Relaxed structures from a DFT study of interstitial N at the coincidence interface of B20 CoSi(001) with O-terminated α-quartz SiO2(0001)

They can include metastable forms and reference structures, such as a clean host or a free molecule. Learned potentials proposed many of the starting structures, and made any amorphous part.

A slab (Co81NO84Si116, net moment 16.9 μB), relaxed in r2SCAN with the first 53 atoms held:
282
Lattice="8.7644 0 0 -4.3822 17.5288 0 0 0 35.24" pbc="T T F"
Si 1.779 1.91 15.223
Si 1.935 6.838 15.227
Si 5.923 9.866 15.174
Si 1.665 12.05 15.224
Si -2.712 14.77 15.237
Si 5.79 0.029 15.268
Si 5.902 5.007 15.296
O 5.599 11.293 15.894
O 2.257 5.487 15.989
O 2.32 0.68 16.086
O -2.026 13.551 16.119
O 5.605 1.396 16.151
O 0.958 2.953 16.174
O -3.425 15.816 16.23
O 1.158 16.252 16.186
O 5.63 6.295 16.271
O 6.083 8.739 16.335
O 1.351 13.187 16.349
O 1.503 8 16.36
O 1.635 10.843 16.373
O 6.093 3.86 16.478
Si -2.283 12.115 17.011
Si 5.41 2.585 17.376
Si 5.689 7.503 17.513
Co 2.191 9.478 17.699
Si 1.246 11.928 17.727
Si 1.324 3.064 17.773
Si 1.353 16.142 17.834
Si -3.097 16.15 17.826
Co 2.169 0.791 17.932
Co 6.529 5.221 17.875
Co 2.159 5.287 17.875
Si 1.224 7.343 17.906
Co -2.199 9.685 18.043
Co 2.145 14.01 18.05
Co 6.538 0.801 18.093
Co -2.212 14.024 18.121
Si -0.047 0.686 18.599
Si -0.047 5.081 18.567
Si -0.059 9.455 18.641
Si 4.325 13.792 18.649
Co 3.506 2.916 18.703
Si 4.292 5.077 18.677
Si 4.324 9.534 18.676
Co -0.844 11.763 18.687
Si 4.316 0.619 18.761
Co 7.871 2.94 18.836
Co -0.959 7.318 18.767
Co 3.523 7.393 18.766
Si -0.055 13.936 18.759
Co 3.342 11.687 18.855
Co -0.933 16.084 18.909
Co 3.48 16.097 18.883
O 3.844 3.486 6.538
O -0.76 5.768 6.505
O 3.687 8.123 6.611
O -0.451 11.108 6.557
O -0.421 16.068 6.574
O 7.139 1.266 6.733
O 3.516 12.845 6.788
O 6.397 2.263 7.754
O 1.09 4.449 7.753
O 1.15 9.533 7.795
O 1.086 14.441 7.927
O 2.408 15.054 7.934
O 2.39 5.029 8.033
Si -0.181 5.532 7.993
Si 3.533 3.784 8.1
Si 3.532 8.798 8.071
O 2.458 10.098 8.077
Si -0.073 10.659 8.059
Si 3.468 13.756 8.117
Si -0.098 15.623 8.087
Si 7.651 1.363 8.269
O 4.855 14.471 8.535
O 0.301 2 8.614
O 4.87 9.466 8.672
O 0.432 6.815 8.753
O -1.311 9.953 8.81
O 2.895 2.535 8.916
O 4.762 4.419 8.931
O 7.419 4.908 8.926
O -1.331 14.919 8.852
O 0.47 11.82 9.037
O 0.452 16.809 9.039
O 3.005 7.642 9.076
O 7.365 0.18 9.315
O 2.986 12.825 9.35
Si 6.143 9.565 9.65
Si -2.712 14.599 9.606
Si 1.509 2.2 9.673
Si 6.117 4.527 9.796
Si 1.615 7.199 9.771
Si 1.658 12.228 10.037
Si 1.665 17.111 10.048
O 6.435 8.154 10.388
O -2.513 13.223 10.435
O 1.643 0.841 10.512
O 6.429 3.108 10.525
O 1.102 8.456 10.65
O 1.17 3.408 10.691
O -3.092 15.755 10.666
O 1.901 5.973 10.782
O 5.808 10.656 10.803
O 2.118 15.772 10.825
O 5.87 5.642 10.949
O 2.115 10.934 10.894
O 5.53 0.69 11.112
O 1.069 13.339 11.065
Si -2.838 12.09 11.519
Si -2.984 17.124 11.494
Si 1.472 4.676 11.627
Si 6.085 7.116 11.561
Si 1.505 9.649 11.634
Si 5.978 2.115 11.723
Si 1.544 14.667 11.845
O 4.731 7.598 12.31
O 4.551 12.431 12.309
O 0.102 4.943 12.449
O 0.128 10.049 12.372
O 4.407 17.283 12.363
O 4.73 2.749 12.513
O -1.694 17.083 12.464
O -1.658 12.008 12.643
O 0.272 15.273 12.619
O 7.235 1.896 12.722
O 2.691 4.417 12.65
O -1.487 7.053 12.671
O 2.619 9.189 12.702
O 2.719 14.291 12.894
Si 8.18 0.797 13.448
Si 3.839 8.403 13.371
Si -0.638 11.011 13.387
Si -0.65 16.326 13.415
Si 3.779 3.596 13.49
Si -0.539 6.01 13.468
Si 3.831 13.284 13.467
O 0.698 1.522 14.086
O 0.284 17.456 14.109
O 0.655 6.791 14.223
O 4.751 9.492 14.162
O 0.442 11.906 14.204
O 4.721 4.651 14.303
O 4.941 14.137 14.266
O -1.427 10.051 14.435
O 3.053 2.633 14.54
O 3.241 7.379 14.455
O 3.068 12.246 14.478
O -1.494 15.452 14.476
O 7.267 0.054 14.585
O 7.304 5.209 14.552
Co 1.251 2.033 20.024
Si 6.477 4.248 20.009
Si 2.147 4.276 20.018
Co 5.621 6.395 20.032
Si 2.136 8.648 20.029
Co 1.224 10.752 19.994
Co 5.621 2.05 20.087
Co 1.259 6.404 20.054
Si 6.485 8.628 20.071
Co 5.627 10.806 20.118
Si -2.286 12.989 20.098
Si 2.108 13.036 20.115
Co -3.167 15.18 20.122
Si -2.279 17.415 20.117
Si 2.13 17.415 20.126
Co 1.239 15.19 20.168
Si 3.476 2.072 20.886
Si 7.873 2.07 20.902
Co 4.375 4.193 20.946
Si -0.888 6.44 20.858
Si 3.492 6.446 20.875
Si -0.912 10.829 20.863
Si 3.49 10.823 20.913
Si 3.487 15.205 20.945
Co 0.023 4.186 20.966
Co 0.01 8.59 20.967
Co 4.386 8.582 20.976
Co 0.006 12.946 20.999
Co 4.362 12.951 21.033
Si -0.915 15.204 20.967
Co 0.008 17.353 21.04
Co 4.374 17.359 21.032
Co 2.179 5.111 22.218
Co 6.566 5.113 22.181
Co -2.211 9.502 22.231
Co 2.184 9.521 22.213
Co 2.162 0.757 22.257
Co 6.566 0.762 22.271
Si 1.306 2.879 22.306
Si 5.665 2.889 22.295
Si 1.313 7.249 22.263
Si 5.697 7.251 22.275
Si 1.293 11.632 22.307
Si 5.702 11.643 22.337
Co -2.22 13.88 22.27
Co 2.191 13.881 22.284
Si -3.092 16.026 22.34
Si 1.29 16.032 22.367
Si -0.072 5.084 23.082
Si 4.313 5.069 23.088
Co -0.936 7.315 23.125
Co 3.455 7.302 23.126
Si -0.087 9.472 23.095
Si 4.333 9.454 23.122
Si -0.075 13.842 23.128
Si -0.078 0.699 23.169
Si 4.271 0.688 23.178
Co 3.44 2.925 23.171
Co 7.788 2.95 23.155
Co -0.933 11.691 23.189
Co 3.422 11.707 23.19
Si 4.327 13.83 23.166
Co -0.968 16.105 23.183
Co 3.41 16.091 23.187
Co 5.594 2.002 24.424
Co 1.251 6.379 24.4
Co 5.639 6.377 24.407
Si 2.162 8.605 24.434
Co 1.286 10.723 24.416
Co 1.236 2.013 24.467
Si 2.121 4.237 24.488
Si 6.51 4.263 24.521
Si 6.527 8.623 24.502
Co 5.637 10.773 24.48
Co 1.289 15.136 24.476
Co -3.156 15.159 24.483
Si -2.252 13 24.583
Si 2.133 12.96 24.623
Si -2.293 17.375 24.627
Si 2.098 17.376 24.635
Si -0.953 15.14 25.189
Si 3.459 2.079 25.34
Si 7.865 2.108 25.301
Co -0.007 4.241 25.325
Co 4.378 4.224 25.334
Si 3.53 6.443 25.303
Si -0.868 6.462 25.302
Co 4.406 8.546 25.336
Co 0.008 8.604 25.286
Co -0.039 13.049 25.336
Si 3.504 15.144 25.311
Si 3.515 10.832 25.356
Si -0.788 10.857 25.415
Co 4.391 12.971 25.446
Co 4.295 17.387 25.376
Co -0.042 17.323 25.494
Co 2.249 9.432 26.539
Co 2.178 5.161 26.568
Co 6.564 5.208 26.608
Si 1.315 7.332 26.615
Co -2.155 9.502 26.609
Co 2.158 0.794 26.735
Co 6.486 0.987 26.655
Co 1.158 11.499 26.828
Co 2.192 13.687 26.81
Co -2.211 13.911 26.817
Si 1.256 2.972 26.885
Si 5.674 7.296 26.936
Si 5.754 11.577 26.918
Co 2.319 16.25 26.887
Si 5.639 3.092 26.991
Co 0.241 15.092 27.08
Si -1.589 16.278 27.344
Si -0.118 0.884 27.444
Co 7.841 3.029 27.44
Co -3.86 16.083 27.369
Si 4.378 0.97 27.49
Co 3.436 3.046 27.462
Si 4.314 5.179 27.519
Co 3.421 7.3 27.483
Co -0.827 7.354 27.484
Si 4.385 9.41 27.528
Si -0.024 9.494 27.527
Co 3.523 11.536 27.509
Si -0.066 5.104 27.579
Si -0.32 12.949 27.612
Si 4.457 13.569 27.706
N 3.316 14.866 28.171
Si 1.605 6.362 28.739
Si 1.95 10.419 28.728
Si 1.744 15.112 28.885

A slab (Co81O84Si116, net moment 15.2 μB), relaxed in r2SCAN with the first 53 atoms held:
281
Lattice="8.7644 0 0 -4.3822 17.5288 0 0 0 35.24" pbc="T T F"
Si 1.779 1.91 15.223
Si 1.935 6.838 15.227
Si 5.923 9.866 15.174
Si 1.665 12.05 15.224
Si -2.712 14.77 15.237
Si 5.79 0.029 15.268
Si 5.902 5.007 15.296
O 5.599 11.293 15.894
O 2.257 5.487 15.989
O 2.32 0.68 16.086
O -2.026 13.551 16.119
O 5.605 1.396 16.151
O 0.958 2.953 16.174
O -3.425 15.816 16.23
O 1.158 16.252 16.186
O 5.63 6.295 16.271
O 6.083 8.739 16.335
O 1.351 13.187 16.349
O 1.503 8 16.36
O 1.635 10.843 16.373
O 6.093 3.86 16.478
Si -2.283 12.115 17.011
Si 5.41 2.585 17.376
Si 5.689 7.503 17.513
Co 2.191 9.478 17.699
Si 1.246 11.928 17.727
Si 1.324 3.064 17.773
Si 1.353 16.142 17.834
Si -3.097 16.15 17.826
Co 2.169 0.791 17.932
Co 6.529 5.221 17.875
Co 2.159 5.287 17.875
Si 1.224 7.343 17.906
Co -2.199 9.685 18.043
Co 2.145 14.01 18.05
Co 6.538 0.801 18.093
Co -2.212 14.024 18.121
Si -0.047 0.686 18.599
Si -0.047 5.081 18.567
Si -0.059 9.455 18.641
Si 4.325 13.792 18.649
Co 3.506 2.916 18.703
Si 4.292 5.077 18.677
Si 4.324 9.534 18.676
Co -0.844 11.763 18.687
Si 4.316 0.619 18.761
Co 7.871 2.94 18.836
Co -0.959 7.318 18.767
Co 3.523 7.393 18.766
Si -0.055 13.936 18.759
Co 3.342 11.687 18.855
Co -0.933 16.084 18.909
Co 3.48 16.097 18.883
O 7.289 1.104 6.624
O -1.402 6.571 6.617
O -0.058 10.847 6.584
O 3.559 12.908 6.614
O -0.401 16.086 6.603
O -0.328 5.762 6.705
O 2.98 5.662 7.191
O 4.029 6.697 7.296
O 6.423 2.122 7.529
O 2.458 9.201 7.667
O 2.312 14.8 7.84
O 1.058 8.883 7.988
Si 0.021 10.223 8.067
Si 3.437 13.571 8.073
O 1 14.227 8.092
Si -0.127 15.484 8.062
Si 7.637 1.281 8.197
Si 3.487 7.988 8.23
Si 2.902 4.45 8.378
Si -0.212 5.436 8.353
O 1.237 4.701 8.523
O 0.218 2.01 8.643
O 4.821 8.807 8.642
O -1.38 9.606 8.627
O 4.798 14.248 8.604
O 2.733 2.82 8.688
O 7.177 4.707 8.81
O -1.385 14.745 8.75
O 0.413 16.673 9.028
O 4.381 4.63 9.076
O 0.479 11.379 9.112
O 7.311 0.113 9.248
O -0.055 6.776 9.234
O 2.914 12.575 9.237
O 2.697 7.254 9.427
Si 6.088 9.316 9.54
Si 1.51 2.21 9.598
Si -2.722 14.483 9.597
Si 5.858 4.479 9.746
Si 1.609 12.071 10.029
Si 1.642 17.006 10.006
Si 1.24 7.145 10.127
O 1.807 0.798 10.335
O 6.108 3.014 10.41
O 5.687 10.626 10.431
O -2.467 13.187 10.537
O -3.068 15.741 10.546
O 6.433 8.145 10.594
O 1.178 3.252 10.803
O 0.902 8.543 10.833
O 2.139 15.671 10.763
O 5.843 5.568 10.937
O 1.005 13.273 10.946
O 2.133 10.923 11.049
O 5.514 0.557 11.102
O 1.474 5.934 11.169
Si -2.735 11.871 11.411
Si -2.864 17.105 11.369
Si 6.256 6.949 11.633
Si 5.965 2 11.666
Si 1.465 4.463 11.811
Si 1.697 9.568 11.776
Si 1.594 14.538 11.772
O 3.05 8.874 12.292
O -1.395 11.517 12.291
O -1.546 16.972 12.301
O -4.202 17.295 12.297
O -1.129 6.714 12.431
O 7.352 1.839 12.493
O 2.914 4.304 12.488
O 4.811 12.18 12.456
O 2.869 14.054 12.65
O 4.852 2.552 12.679
O 5.136 7.322 12.735
O 0.422 15.169 12.694
O 0.284 4.476 12.913
O 0.67 9.867 12.978
Si 8.232 0.781 13.359
Si 4.03 8.269 13.394
Si 3.938 13.136 13.428
Si -0.584 16.25 13.37
Si 3.87 3.511 13.496
Si -0.399 5.799 13.53
Si -0.479 10.879 13.452
O 0.705 1.51 14.082
O 0.27 17.407 14.119
O 0.696 6.756 14.208
O 4.748 9.506 14.163
O 4.755 4.622 14.284
O 0.352 12.014 14.276
O 4.928 14.09 14.286
O 3.052 12.181 14.435
O -1.527 15.429 14.4
O 7.238 0.093 14.485
O 3.23 7.417 14.479
O -1.417 10.023 14.457
O 3.039 2.655 14.551
O 7.314 5.24 14.617
Co 1.252 2.034 20.023
Si 6.476 4.248 20.008
Si 2.147 4.277 20.017
Co 5.619 6.394 20.034
Si 2.136 8.648 20.029
Co 1.223 10.751 19.994
Co 5.621 2.05 20.086
Co 1.255 6.404 20.056
Si 6.481 8.627 20.069
Co 5.625 10.805 20.118
Si -2.287 12.989 20.098
Si 2.11 13.036 20.115
Co -3.168 15.181 20.121
Si -2.28 17.414 20.116
Si 2.131 17.414 20.125
Co 1.239 15.19 20.169
Si 3.477 2.074 20.885
Si 7.874 2.07 20.901
Co 4.373 4.194 20.947
Si -0.892 6.439 20.86
Si 3.491 6.447 20.876
Si -0.913 10.83 20.863
Si 3.488 10.824 20.914
Si 3.489 15.205 20.948
Co 0.023 4.188 20.967
Co 0.009 8.586 20.969
Co 4.385 8.581 20.978
Co 0.008 12.946 20.999
Co 4.361 12.95 21.035
Si -0.916 15.204 20.968
Co 0.01 17.352 21.041
Co 4.374 17.357 21.031
Co 2.178 5.114 22.217
Co 6.565 5.114 22.182
Co -2.211 9.5 22.23
Co 2.18 9.522 22.214
Co 2.164 0.758 22.251
Co 6.571 0.762 22.27
Si 1.309 2.881 22.302
Si 5.667 2.892 22.29
Si 1.31 7.249 22.268
Si 5.694 7.25 22.278
Si 1.29 11.634 22.313
Si 5.701 11.643 22.337
Co -2.22 13.878 22.27
Co 2.192 13.883 22.28
Si -3.094 16.021 22.341
Si 1.296 16.032 22.37
Si -0.074 5.085 23.086
Si 4.312 5.069 23.093
Co -0.94 7.315 23.128
Co 3.451 7.301 23.131
Si 4.329 9.449 23.123
Si -0.091 9.471 23.101
Si -0.077 13.842 23.131
Si -0.072 0.694 23.164
Si 4.271 0.692 23.172
Co 3.437 2.93 23.17
Co 7.79 2.953 23.154
Co -0.932 11.683 23.183
Co 3.419 11.704 23.19
Si 4.324 13.832 23.172
Co -0.973 16.105 23.182
Co 3.423 16.078 23.206
Co 5.601 2.012 24.413
Co 1.247 6.378 24.406
Co 5.635 6.376 24.412
Si 2.156 8.604 24.438
Co 1.282 10.722 24.421
Co 1.235 2.016 24.457
Si 2.12 4.236 24.495
Si 6.509 4.263 24.527
Si 6.525 8.62 24.512
Co 5.638 10.759 24.471
Co 1.294 15.129 24.469
Co -3.155 15.155 24.49
Si -2.239 12.995 24.571
Si 2.14 12.964 24.634
Si -2.289 17.38 24.614
Si 2.1 17.386 24.602
Si -0.932 15.155 25.202
Si 3.469 2.074 25.344
Si 7.873 2.109 25.301
Co -0.01 4.24 25.331
Co 4.376 4.221 25.341
Si 3.526 6.439 25.311
Si -0.873 6.461 25.309
Co 4.401 8.543 25.34
Co -0.001 8.604 25.291
Co -0.035 13.04 25.322
Si 3.516 10.824 25.357
Si -0.789 10.868 25.437
Co 4.409 12.943 25.4
Si 3.522 15.115 25.408
Co 4.307 17.385 25.366
Co -0.034 17.351 25.455
Co 2.244 9.432 26.541
Co 6.477 1 26.637
Co 2.173 5.157 26.578
Co 6.558 5.204 26.616
Si 1.31 7.335 26.616
Co -2.173 9.514 26.616
Co 2.138 0.795 26.705
Co 2.158 13.722 26.846
Co -2.207 13.921 26.773
Co 2.2 16.276 26.793
Si 1.249 2.964 26.89
Si 5.668 7.298 26.944
Co 1.133 11.484 26.861
Si 5.733 11.61 26.937
Si 5.626 3.084 27.015
Co 0.212 15.159 27.09
Co -3.919 16.029 27.329
Si -0.124 0.847 27.443
Co 7.836 3.014 27.449
Si -1.64 16.284 27.387
Si 4.362 0.894 27.501
Co 3.43 3.018 27.474
Si 4.304 5.168 27.529
Co 3.414 7.303 27.489
Co -0.831 7.356 27.492
Si 4.374 9.432 27.524
Si -0.041 9.504 27.526
Co 3.488 11.563 27.497
Si -0.073 5.094 27.585
Si -0.268 13.034 27.609
Si 4.428 13.633 27.632
Si 2.879 15.206 28.612
Si 1.581 6.373 28.744
Si 1.988 10.357 28.739

A slab (Co81NO84Si116, net moment 17.7 μB), relaxed in r2SCAN with the first 53 atoms held:
282
Lattice="8.7644 0 0 -4.3822 17.5288 0 0 0 35.24" pbc="T T F"
Si 1.779 1.91 15.223
Si 1.935 6.838 15.227
Si 5.923 9.866 15.174
Si 1.665 12.05 15.224
Si -2.712 14.77 15.237
Si 5.79 0.029 15.268
Si 5.902 5.007 15.296
O 5.599 11.293 15.894
O 2.257 5.487 15.989
O 2.32 0.68 16.086
O -2.026 13.551 16.119
O 5.605 1.396 16.151
O 0.958 2.953 16.174
O -3.425 15.816 16.23
O 1.158 16.252 16.186
O 5.63 6.295 16.271
O 6.083 8.739 16.335
O 1.351 13.187 16.349
O 1.503 8 16.36
O 1.635 10.843 16.373
O 6.093 3.86 16.478
Si -2.283 12.115 17.011
Si 5.41 2.585 17.376
Si 5.689 7.503 17.513
Co 2.191 9.478 17.699
Si 1.246 11.928 17.727
Si 1.324 3.064 17.773
Si 1.353 16.142 17.834
Si -3.097 16.15 17.826
Co 2.169 0.791 17.932
Co 6.529 5.221 17.875
Co 2.159 5.287 17.875
Si 1.224 7.343 17.906
Co -2.199 9.685 18.043
Co 2.145 14.01 18.05
Co 6.538 0.801 18.093
Co -2.212 14.024 18.121
Si -0.047 0.686 18.599
Si -0.047 5.081 18.567
Si -0.059 9.455 18.641
Si 4.325 13.792 18.649
Co 3.506 2.916 18.703
Si 4.292 5.077 18.677
Si 4.324 9.534 18.676
Co -0.844 11.763 18.687
Si 4.316 0.619 18.761
Co 7.871 2.94 18.836
Co -0.959 7.318 18.767
Co 3.523 7.393 18.766
Si -0.055 13.936 18.759
Co 3.342 11.687 18.855
Co -0.933 16.084 18.909
Co 3.48 16.097 18.883
O 3.846 3.491 6.537
O -0.756 5.767 6.5
O 3.689 8.13 6.61
O -0.454 11.115 6.559
O -0.419 16.077 6.576
O 7.138 1.268 6.732
O 3.516 12.852 6.784
O 6.394 2.264 7.753
O 1.087 4.45 7.753
O 1.148 9.536 7.787
O 1.084 14.442 7.926
O 2.404 15.056 7.934
O 2.386 5.027 8.034
Si -0.185 5.534 7.991
Si 3.532 3.783 8.099
Si 3.53 8.801 8.071
O 2.455 10.098 8.081
Si -0.075 10.66 8.058
Si 3.466 13.759 8.115
Si -0.1 15.624 8.088
Si 7.648 1.364 8.268
O 4.852 14.473 8.536
O 0.298 2.001 8.616
O 4.865 9.469 8.677
O 0.428 6.815 8.754
O -1.315 9.951 8.806
O -1.335 14.917 8.846
O 2.892 2.533 8.912
O 4.757 4.418 8.936
O 7.414 4.909 8.924
O 0.468 11.816 9.042
O 0.448 16.807 9.045
O 3.001 7.641 9.07
O 7.361 0.179 9.312
O 2.984 12.825 9.346
Si -2.714 14.6 9.606
Si 1.508 2.201 9.672
Si 6.142 9.566 9.65
Si 6.115 4.527 9.796
Si 1.612 7.201 9.769
Si 1.658 12.228 10.038
Si 1.664 17.112 10.049
O 6.434 8.154 10.388
O -2.512 13.224 10.435
O 1.642 0.842 10.512
O 6.431 3.109 10.526
O 1.102 8.462 10.643
O 1.173 3.412 10.688
O -3.089 15.757 10.667
O 1.897 5.978 10.784
O 5.811 10.657 10.804
O 2.121 15.774 10.827
O 5.869 5.643 10.949
O 2.117 10.938 10.898
O 5.53 0.692 11.113
O 1.068 13.342 11.063
Si -2.838 12.091 11.52
Si -2.985 17.126 11.495
Si 1.472 4.678 11.626
Si 6.085 7.116 11.561
Si 1.506 9.651 11.633
Si 5.978 2.116 11.723
Si 1.543 14.669 11.845
O 4.732 7.598 12.311
O 4.551 12.433 12.308
O 0.102 4.942 12.449
O 0.128 10.05 12.371
O 4.406 17.284 12.362
O 4.73 2.752 12.512
O -1.696 17.086 12.467
O 2.693 4.421 12.648
O -1.658 12.009 12.644
O 0.27 15.276 12.615
O 7.234 1.897 12.724
O -1.485 7.053 12.67
O 2.618 9.186 12.701
O 2.717 14.291 12.895
Si 8.18 0.797 13.449
Si 3.839 8.402 13.372
Si -0.638 11.012 13.387
Si -0.651 16.328 13.415
Si 3.778 3.599 13.489
Si -0.538 6.01 13.468
Si 3.831 13.284 13.467
O 0.698 1.522 14.087
O 0.285 17.456 14.109
O 0.655 6.791 14.223
O 4.75 9.493 14.163
O 0.442 11.906 14.204
O 4.721 4.652 14.302
O 4.941 14.137 14.267
O -1.427 10.051 14.434
O 3.051 2.636 14.538
O 3.241 7.379 14.456
O 3.068 12.245 14.477
O -1.493 15.45 14.475
O 7.267 0.054 14.586
O 7.304 5.21 14.552
Co 1.254 2.035 20.03
Si 6.478 4.249 20.011
Si 2.147 4.277 20.019
Co 5.617 6.395 20.032
Si 2.134 8.647 20.026
Co 1.222 10.751 19.992
Co 5.625 2.048 20.085
Co 1.254 6.403 20.054
Si 6.48 8.628 20.069
Co 5.626 10.807 20.115
Si -2.284 12.99 20.098
Si 2.109 13.038 20.115
Co -3.165 15.182 20.123
Si -2.276 17.421 20.107
Si 2.132 17.411 20.128
Co 1.238 15.192 20.171
Si 3.481 2.075 20.887
Si 7.875 2.071 20.902
Co 4.375 4.195 20.946
Si -0.894 6.441 20.858
Si 3.489 6.448 20.875
Si -0.915 10.83 20.86
Si 3.488 10.822 20.909
Si 3.489 15.206 20.949
Co 0.021 4.19 20.969
Co 0.005 8.587 20.961
Co 4.381 8.582 20.976
Co 0.005 12.946 20.999
Co 4.365 12.953 21.031
Si -0.912 15.206 20.969
Co 0.011 17.352 21.049
Co 4.379 17.357 21.038
Co 2.175 5.118 22.216
Co 6.561 5.119 22.183
Co -2.218 9.5 22.226
Co 2.177 9.513 22.204
Co 2.174 0.759 22.254
Co 6.57 0.764 22.272
Si 1.31 2.885 22.303
Si 5.668 2.893 22.294
Si 1.305 7.252 22.263
Si 5.688 7.254 22.275
Si 1.29 11.626 22.294
Si 5.7 11.642 22.338
Co -2.214 13.88 22.271
Co 2.192 13.883 22.288
Si -3.081 16.027 22.34
Si 1.298 16.03 22.378
Si -0.076 5.088 23.084
Si 4.309 5.076 23.088
Co -0.949 7.315 23.124
Co 3.445 7.309 23.128
Si -0.098 9.465 23.089
Si 4.325 9.458 23.124
Si -0.074 13.841 23.134
Si -0.074 0.707 23.163
Si 4.283 0.696 23.182
Co 3.443 2.931 23.169
Co 7.788 2.957 23.154
Co -0.934 11.688 23.183
Co 3.431 11.689 23.162
Si 4.329 13.827 23.174
Co -0.955 16.113 23.199
Co 3.415 16.087 23.212
Co 5.607 2.013 24.428
Co 1.24 6.387 24.403
Co 5.628 6.384 24.409
Si 2.146 8.611 24.437
Co 1.27 10.719 24.395
Co 1.247 2.026 24.451
Si 2.119 4.245 24.486
Si 6.508 4.269 24.52
Si 6.507 8.629 24.504
Co 5.63 10.772 24.485
Si 2.111 12.923 24.521
Co 1.288 15.123 24.513
Co -3.132 15.161 24.473
Si -2.232 12.995 24.577
Si -2.274 17.386 24.645
Si 2.106 17.381 24.644
Si -0.934 15.159 25.223
Si 3.479 2.095 25.343
Si 7.875 2.112 25.305
Co -0.01 4.246 25.326
Co 4.376 4.239 25.331
Si -0.884 6.459 25.299
Si 3.515 6.454 25.306
Co -0.02 8.598 25.278
Co 4.382 8.559 25.338
Si -0.815 10.839 25.411
Si 3.491 10.856 25.368
Co -0.033 13.022 25.353
Co 4.432 12.954 25.433
Si 3.568 15.189 25.387
Co 4.307 17.42 25.351
Co -0.014 17.348 25.492
Co 2.218 9.45 26.539
Co 2.164 5.171 26.567
Co 6.548 5.209 26.61
Si 1.282 7.343 26.633
Co -2.23 9.519 26.618
Co 2.253 13.714 26.564
Co 2.175 0.844 26.716
Co 6.494 0.978 26.66
Co -2.169 13.919 26.778
Si 1.253 2.98 26.891
Si 5.639 7.298 26.931
Co 0.996 11.415 26.873
Si 5.695 11.639 26.909
Si 5.637 3.089 26.98
Co 2.35 16.218 27.015
Co 0.272 15.086 27.103
Co -3.679 16.158 27.212
Co 7.839 3.021 27.448
Si -1.465 16.358 27.404
Si -0.105 0.858 27.456
Si 4.386 0.974 27.524
Co 3.439 3.062 27.463
Si 4.3 5.192 27.522
Co -0.872 7.347 27.475
Co 3.392 7.318 27.484
Si -0.112 9.482 27.515
Si 4.326 9.456 27.523
Co 3.369 11.603 27.548
Si 4.445 14.037 27.508
Si -0.081 5.109 27.579
Si -0.295 12.99 27.683
N 3.087 13.357 28.369
Si 1.632 6.327 28.742
Si 1.824 14.547 28.734
Si 1.904 10.306 28.754
